Relaxed crystal structures

YZr3N4 (C2/m), relaxed in r2SCAN:
{"group": "C2/m", "cell": {"a": 10.92, "b": 3.283, "c": 5.702, "beta": 100.08}, "sites": [["Y", "2a", 0, 0, 0], ["Zr", "2d", 0, 0.5, 0.5], ["Zr", "4i", 0.7492, 0, 0.2524], ["N", "4i", 0.1276, 0, 0.3843], ["N", "4i", 0.3687, 0, 0.1326]]}

HfZr2N2 (C2/m), relaxed in r2SCAN:
{"group": "C2/m", "cell": {"a": 10.268, "b": 4.638, "c": 6.432, "beta": 110.31}, "sites": [["Zr", "4i", 0.0041, 0, 0.2418], ["Zr", "4i", 0.3356, 0, 0.9203], ["Hf", "4i", 0.342, 0, 0.4103], ["N", "4i", 0.1691, 0, 0.0876], ["N", "4i", 0.4975, 0, 0.7469]]}
